Relaxed surfaces of ZnPt8 (I4/mmm)

Miller indices refer to the conventional cell with roughly a = 8.3 Å, c = 3.9 Å. A slab's termination, or an adsorbate's site, needn't be the most stable one. Unless it was free, the lattice is the bulk crystal's, which may come from another functional.

A (301) slab with Pt18 beyond the crystal's formula (82 Pt and 8 Zn atoms), relaxed in r2SCAN:
90
Lattice="8.3148 0 0 0.0033 14.4035 0 0 0 23.3222" pbc="T T F"
Pt 1.356 0.812 7.136
Pt 6.942 0.795 7.149
Pt 0.003 3.221 7.109
Pt 1.388 5.593 7.11
Pt 4.138 5.62 7.132
Pt 6.923 5.604 7.109
Pt 2.783 7.993 7.146
Pt 5.521 7.991 7.131
Pt 4.152 10.402 7.102
Zn 2.771 12.804 7.094
Pt 5.526 12.803 7.102
Pt 8.307 12.832 7.135
Pt 4.16 0.807 7.18
Pt 2.748 3.21 7.162
Pt 5.548 3.219 7.185
Pt 8.304 7.988 7.183
Pt 1.387 10.391 7.179
Pt 6.904 10.424 7.16
Zn -0.001 0.007 9.338
Zn 4.155 7.198 9.338
Pt 5.575 0.013 9.429
Pt 5.52 4.843 9.425
Pt 8.306 4.808 9.43
Pt 6.886 7.2 9.424
Pt 2.776 9.563 9.432
Pt 5.528 9.573 9.443
Pt 1.382 12.044 9.353
Pt 4.141 12.009 9.355
Pt 6.95 12.03 9.444
Pt 2.732 14.389 9.353
Pt 1.373 2.377 9.456
Pt 4.165 2.398 9.491
Pt 6.933 2.379 9.452
Pt 2.788 4.828 9.458
Pt 1.407 7.209 9.452
Pt 0.005 9.6 9.483
Pt 8.284 1.582 11.621
Pt 2.773 6.444 11.626
Pt 5.524 6.417 11.637
Pt 4.124 8.779 11.619
Pt 2.757 11.179 11.627
Pt 1.37 13.611 11.596
Pt 4.173 13.627 11.626
Pt 6.936 13.644 11.612
Pt 2.805 1.618 11.701
Zn 5.544 1.6 11.661
Pt 1.407 3.992 11.726
Pt 4.156 3.959 11.71
Pt 6.919 3.976 11.696
Pt 0.02 6.424 11.695
Zn 1.389 8.802 11.661
Pt 6.968 8.824 11.704
Pt 0.004 11.16 11.696
Pt 5.568 11.187 11.686
Pt 6.924 0.802 13.832
Pt 2.772 8.003 13.839
Pt 1.4 0.823 13.866
Pt 4.155 0.82 13.871
Pt 5.514 3.187 13.893
Pt 4.142 5.574 13.878
Pt 5.564 8.031 13.879
Pt 8.316 8.04 13.89
Pt 1.37 10.394 13.87
Pt 4.206 10.404 13.898
Pt 2.786 12.796 13.892
Pt 5.572 12.76 13.897
Pt 8.304 12.775 13.864
Pt 0.045 3.215 13.969
Zn 2.774 3.193 13.984
Pt 1.395 5.559 13.969
Pt 6.95 5.595 13.968
Zn 6.937 10.406 13.985
Pt 6.928 2.393 16.143
Pt 1.39 7.212 16.143
Pt 2.788 9.616 16.139
Pt 5.544 14.385 16.137
Pt 1.417 2.388 16.187
Pt 4.146 2.405 16.173
Zn 0.006 4.8 16.228
Pt 2.785 4.771 16.187
Pt 5.565 4.8 16.22
Pt 4.188 7.179 16.162
Pt 6.94 7.202 16.22
Pt 5.571 9.612 16.191
Pt 8.309 9.611 16.176
Pt 1.389 12.011 16.212
Pt 4.169 11.999 16.213
Pt 6.954 11.983 16.19
Pt 0.029 14.393 16.16
Pt 2.774 14.382 16.214

A (301) slab (40 Pt and 5 Zn atoms), relaxed in r2SCAN:
45
Lattice="8.3148 0 0 4.1558 7.2018 0 0 0 23.3222" pbc="T T F"
Zn 2.772 1.601 7.106
Pt 5.53 1.606 7.115
Pt 8.303 1.574 7.141
Pt 4.155 3.988 7.115
Pt 5.513 6.405 7.141
Pt 6.906 3.988 7.169
Pt 9.708 3.992 7.183
Pt 8.31 6.413 7.183
Pt 11.1 6.41 7.154
Zn -0.001 0 9.346
Pt 2.734 0.017 9.367
Pt 1.381 2.36 9.367
Pt 4.144 2.393 9.38
Pt 11.087 4.827 9.436
Pt 9.722 7.191 9.436
Pt 6.945 2.381 9.457
Pt 5.533 4.825 9.457
Pt 8.32 4.805 9.493
Pt 1.368 0.79 11.595
Pt 6.928 0.761 11.615
Pt 4.122 5.621 11.615
Pt 4.168 0.783 11.661
Pt 2.762 3.219 11.661
Pt 5.562 3.212 11.727
Pt 8.316 3.241 11.707
Pt 6.963 5.583 11.707
Zn 9.7 5.602 11.661
Pt 11.08 6.398 13.829
Pt 2.786 1.609 13.942
Pt 8.3 1.621 13.865
Pt 9.678 4.013 13.886
Pt 5.552 6.378 13.865
Pt 8.313 6.377 13.886
Pt 5.548 1.642 13.955
Pt 4.195 3.985 13.955
Zn 6.93 4.002 13.976
Pt 5.537 0.009 16.139
Pt 2.775 4.791 16.139
Pt 0.023 0.013 16.153
Pt 2.775 0.014 16.208
Pt 1.399 2.396 16.208
Zn 4.157 2.401 16.216
Pt 6.941 2.427 16.181
Pt 5.572 4.799 16.181
Pt 8.3 4.793 16.168
